Relaxed structures from a DFT study of the gas-phase protolysis SiH2I2 + CH3OH → SiH2IOCH3 + HI

They can include metastable forms and fragments. Learned potentials proposed many of the starting structures.

A free molecule (1 C, 5 H, 1 I, 1 O and 1 Si atoms, singlet), relaxed in ωB97X-D3(BJ):
9
pbc="F F F"
C 0.618 -0.418 -1.168
H -0.073 -1.274 -1.256
H 0.92 -0.1 -2.176
H 1.513 -0.74 -0.61
O -0.005 0.684 -0.524
Si -0.743 0.563 0.926
H -1.235 1.906 1.283
H -1.824 -0.451 0.901
I 0.83 -0.172 2.625
